Relaxed surfaces of Mg2Cd2F6O (Fd-3m)

Miller indices refer to the conventional cell with roughly a = 10.1 Å. A slab's termination, or an adsorbate's site, needn't be the most stable one. Unless it was free, the lattice is the bulk crystal's, which may come from another functional.

A (110) slab (12 Cd, 36 F, 12 Mg and 6 O atoms), relaxed in r2SCAN+rVV10 with the first 22 atoms held:
66
Lattice="7.1689 0 0 0 10.1384 0 0 0 23.6969" pbc="T T F"
F 0.356 3.802 10.774
F 3.229 3.802 10.774
F 3.94 6.336 10.774
F 6.813 6.336 10.774
Mg 1.792 2.535 11.13
Cd 5.377 2.535 11.13
Cd 1.792 7.604 11.13
Mg 5.377 7.604 11.13
F 0.356 1.267 11.486
F 3.229 1.267 11.486
F 3.94 8.871 11.486
F 6.813 8.871 11.486
Mg 0 0 12.922
Mg 3.584 0 12.922
F 5.377 0.764 12.922
F 1.792 3.299 12.922
O 5.377 3.802 12.922
Cd 0 5.069 12.922
Cd 3.584 5.069 12.922
O 1.792 6.336 12.922
F 5.377 6.84 12.922
F 1.792 9.374 12.922
F 0.155 1.405 7.164
F 3.429 1.405 7.164
F 3.74 8.733 7.164
F 7.014 8.733 7.164
Mg 1.792 2.44 7.577
Mg 5.377 7.698 7.577
Cd 5.377 2.464 7.722
Cd 1.792 7.674 7.722
F 0.386 3.777 7.856
F 3.199 3.777 7.856
F 3.97 6.362 7.856
F 6.783 6.362 7.856
Cd 0 0 9.311
Cd 3.584 0 9.311
F 1.792 1.73 9.34
F 5.377 4.259 9.267
Mg 0 5.069 9.266
Mg 3.584 5.069 9.266
F 1.792 5.879 9.267
F 5.377 8.408 9.34
O 5.377 1.193 9.454
O 1.792 8.945 9.454
F 0.387 1.312 14.272
F 3.197 1.312 14.272
F 3.972 8.826 14.272
F 6.782 8.826 14.272
Cd 5.377 2.407 14.637
Cd 1.792 7.731 14.637
Mg 1.792 2.516 14.821
Mg 5.377 7.622 14.821
F 0.291 3.784 15.188
F 3.293 3.784 15.188
F 3.876 6.354 15.188
F 6.878 6.354 15.188
O 5.377 1.138 16.311
O 1.792 9.001 16.311
Cd 0 0 16.37
Cd 3.584 0 16.37
Mg 0 5.069 16.537
Mg 3.584 5.069 16.537
F 1.792 1.764 16.589
F 5.377 8.375 16.589
F 5.377 4.849 17.136
F 1.792 5.29 17.136

A (211) slab (20 Cd, 60 F, 20 Mg and 10 O atoms), relaxed in r2SCAN+rVV10 with the first 38 atoms held:
110
Lattice="7.1689 0 0 0 17.5602 0 0 0 24.7274" pbc="T T F"
F 1.792 1.905 10.705
F 1.792 6.295 10.705
F 3.94 7.758 11.124
F 6.813 7.758 11.124
F 3.94 12.148 11.124
F 6.813 12.148 11.124
Mg 0 5.853 11.329
Mg 3.584 5.853 11.329
Cd 0 14.633 11.329
Cd 3.584 14.633 11.329
F 0.356 3.949 11.534
F 3.229 3.949 11.534
F 0.356 17.119 11.534
F 3.229 17.119 11.534
F 5.377 5.412 11.953
F 5.377 9.802 11.953
Mg 1.792 2.927 12.364
Cd 5.377 2.927 12.364
O 1.792 9.512 12.364
Cd 1.792 11.707 12.364
Mg 5.377 11.707 12.364
O 1.792 13.902 12.364
F 5.377 0.441 12.774
F 5.377 13.611 12.774
F 0.356 1.905 13.193
F 3.229 1.905 13.193
F 0.356 6.295 13.193
F 3.229 6.295 13.193
Mg 0 0 13.398
Mg 3.584 0 13.398
Cd 0 8.78 13.398
Cd 3.584 8.78 13.398
F 3.94 11.266 13.604
F 6.813 11.266 13.604
F 3.94 15.656 13.604
F 6.813 15.656 13.604
F 1.792 3.949 14.022
F 1.792 17.119 14.022
F 1.215 15.276 6.707
F 3.821 14.403 6.856
F 7.149 10.922 7.209
F 5.917 7.216 7.343
Cd 0.273 8.885 7.384
F 2.554 11.948 7.544
Mg 2.131 13.804 7.541
F 5.368 3.779 7.804
Mg 0.582 16.544 7.872
F 5.901 16.504 7.932
Mg 5.441 5.608 8.153
O 1.762 7.818 8.328
O 1.85 3.716 8.444
Cd 1.81 5.77 8.405
Cd 5.258 14.419 8.399
F 0.36 13.526 8.574
F 0.603 0.666 8.755
F 5.27 12.192 8.763
F 3.377 0.487 9.066
Mg 7.12 11.659 9.066
Cd 3.608 2.808 9.232
Mg 3.461 11.682 9.224
Cd 0.05 2.922 9.284
F 3.074 13.73 9.297
F 6.788 5.472 9.445
F 4.028 5.697 9.381
F 6.724 9.722 9.438
F 3.931 9.784 9.451
F 1.449 15.885 9.468
F 1.689 11.159 9.916
Cd 5.337 17.53 10.204
Mg 1.851 0.059 10.254
O 5.433 2.165 10.294
Cd 1.857 8.762 10.287
Mg 5.33 8.834 10.362
O 5.391 15.357 10.403
O 5.391 8.057 14.324
O 5.433 3.688 14.434
Mg 5.33 14.579 14.366
Cd 1.857 14.652 14.441
Mg 1.851 5.795 14.474
Cd 5.337 5.883 14.524
F 1.689 12.254 14.812
F 4.028 0.157 15.347
F 6.788 0.382 15.283
F 1.449 7.528 15.259
F 3.931 13.63 15.277
F 6.724 13.691 15.289
Cd 0.05 2.931 15.444
F 3.074 9.684 15.43
Cd 3.608 3.046 15.495
Mg 3.461 11.732 15.503
F 3.377 5.366 15.662
Mg 7.12 11.754 15.661
F 0.603 5.187 15.972
F 5.27 11.222 15.965
F 0.36 9.888 16.153
Cd 1.81 0.084 16.322
O 1.85 2.137 16.283
Cd 5.258 8.995 16.328
O 1.762 15.596 16.399
Mg 5.441 0.245 16.575
F 5.901 6.909 16.795
F 5.368 2.075 16.923
Mg 0.582 6.87 16.855
Mg 2.131 9.609 17.186
F 2.554 11.466 17.184
Cd 0.273 14.528 17.344
F 5.917 16.197 17.385
F 7.149 12.492 17.518
F 3.821 9.011 17.871
F 1.215 8.137 18.021

A (331) slab (20 Cd, 60 F, 20 Mg and 10 O atoms), relaxed in r2SCAN+rVV10 with the first 44 atoms held:
110
Lattice="7.1689 0 0 3.5845 15.6243 0 0 0 25.8941" pbc="T T F"
F 1.792 6.5 10.794
Mg 3.584 5.756 10.97
Mg 7.169 5.756 10.97
Cd 5.377 13.568 10.97
Mg 8.961 13.568 10.97
F 5.377 5.012 11.145
F 3.229 12.417 11.607
F 7.525 12.417 11.607
F 1.792 2.545 11.726
O 5.377 2.056 11.842
Cd 3.584 0.822 12.133
Cd 7.169 0.822 12.133
F 3.94 7.319 12.077
F 6.813 7.319 12.077
Mg 5.377 8.634 12.133
Cd 8.961 8.634 12.133
F 3.94 9.95 12.188
F 6.813 9.95 12.188
O 5.377 15.213 12.423
F 8.961 14.723 12.539
F 3.229 4.852 12.659
F 7.525 4.852 12.659
F 5.377 12.257 13.12
Mg 1.792 3.7 13.295
Cd 5.377 3.7 13.295
Mg 3.584 11.513 13.295
Mg 7.169 11.513 13.295
F 8.961 10.769 13.471
F 3.229 2.549 13.932
F 7.525 2.549 13.932
F 5.377 8.302 14.052
O 1.792 7.812 14.168
F 3.229 13.076 14.403
F 7.525 13.076 14.403
F 3.94 0.082 14.514
F 6.813 0.082 14.514
Cd 3.584 6.579 14.458
Cd 7.169 6.579 14.458
Cd 5.377 14.391 14.458
Mg 8.961 14.391 14.458
O 5.377 5.345 14.749
F 1.792 4.856 14.865
F 3.94 10.609 14.984
F 6.813 10.609 14.984
F 3.429 11.709 7.287
F 7.325 11.709 7.287
F 7.58 14.205 7.345
F 10.343 14.205 7.345
O 1.792 6.05 7.425
Mg 8.961 12.788 7.459
Cd 5.377 12.749 7.622
Cd 3.487 4.861 7.696
Cd 7.266 4.861 7.696
F 1.792 3.142 7.844
O 5.377 3.993 7.915
F 3.84 8.938 8.044
F 6.914 8.938 8.044
F 5.377 0.799 8.366
F 5.377 15.038 8.437
Cd 8.961 7.833 8.611
Mg 7.244 15.613 8.594
Mg 10.678 15.613 8.594
Mg 5.377 7.972 8.688
F 4.053 6.653 9.276
F 6.701 6.653 9.276
F 8.961 12.439 9.348
O 5.377 11.916 9.605
F 0.356 1.508 9.695
F 3.229 1.508 9.695
Cd 3.576 10.647 9.72
Cd 7.178 10.647 9.72
Mg 1.792 2.821 9.764
Cd 5.377 2.922 9.791
F 3.201 4.138 9.968
F 7.552 4.138 9.968
O 8.961 9.463 10.103
F 5.377 9.047 10.242
F 7.498 14.671 10.251
F 10.424 14.671 10.251
F 5.377 2.347 15.499
Cd 8.961 9.526 15.601
Mg 3.577 1.618 15.711
Mg 7.177 1.618 15.711
Mg 5.377 9.494 15.735
F 1.792 0.889 15.907
F 3.912 8.307 16.39
F 6.841 8.307 16.39
O 5.377 13.445 16.379
F 8.961 14.075 16.363
Cd 5.377 4.337 16.603
F 3.514 5.753 16.746
F 7.24 5.753 16.746
F 3.257 3.271 16.798
F 7.496 3.271 16.798
Cd 3.591 12.243 16.766
Cd 7.163 12.243 16.766
Mg 1.792 4.606 16.866
O 8.961 11.174 16.917
F 5.377 10.712 17.267
F 3.962 0.7 17.401
F 6.792 0.7 17.401
Cd 5.377 15.015 17.817
Mg 3.464 7.246 17.947
Mg 7.289 7.246 17.947
Mg 8.961 15.047 17.964
F 8.961 8.198 18.116
F 1.792 5.752 18.511
F 5.377 7.021 18.503
F 3.432 14.123 18.618
F 7.321 14.123 18.618

A (111) slab (8 Cd, 24 F, 8 Mg and 4 O atoms), relaxed in r2SCAN+rVV10 with the first 18 atoms held:
44
Lattice="7.1689 0 0 -3.5845 6.2085 0 0 0 24.6234" pbc="T T F"
Cd 1.792 1.035 10.558
Mg 5.377 1.035 10.558
Cd 0 4.139 10.558
Cd 3.584 4.139 10.558
O 1.792 3.104 11.29
F 3.94 0.205 11.58
F 6.813 0.205 11.58
F 5.377 2.693 11.58
F 1.792 0.624 13.043
F -0.356 4.344 13.043
F 3.94 4.344 13.043
Mg 0 0 13.485
Mg 3.584 0 13.485
Mg -1.792 3.104 13.485
Cd 1.792 3.104 13.485
F -0.356 1.864 13.926
F 3.94 1.864 13.926
F 1.792 5.584 13.926
F 3.964 0.219 6.936
F 6.79 0.219 6.936
F 5.377 2.666 6.936
F 1.792 1.5 7.53
Mg -0.064 2.032 7.524
Mg 3.649 2.032 7.524
F 0.403 3.907 7.53
F 3.182 3.907 7.53
Mg 1.792 5.248 7.524
Cd -1.792 5.174 7.619
F -0.361 1.861 9.4
F 3.946 1.861 9.4
F 1.792 5.591 9.4
O -1.792 5.174 9.773
F -1.792 3.572 15.349
F -3.179 5.975 15.349
F -0.405 5.975 15.349
O 1.792 3.104 15.596
Cd 0.035 2.09 16.462
Cd 3.55 2.09 16.462
Cd 1.792 5.133 16.462
Mg -1.792 5.174 16.57
O 5.377 1.035 16.833
F 1.792 0.817 17.365
F -0.189 4.248 17.365
F 3.773 4.248 17.365
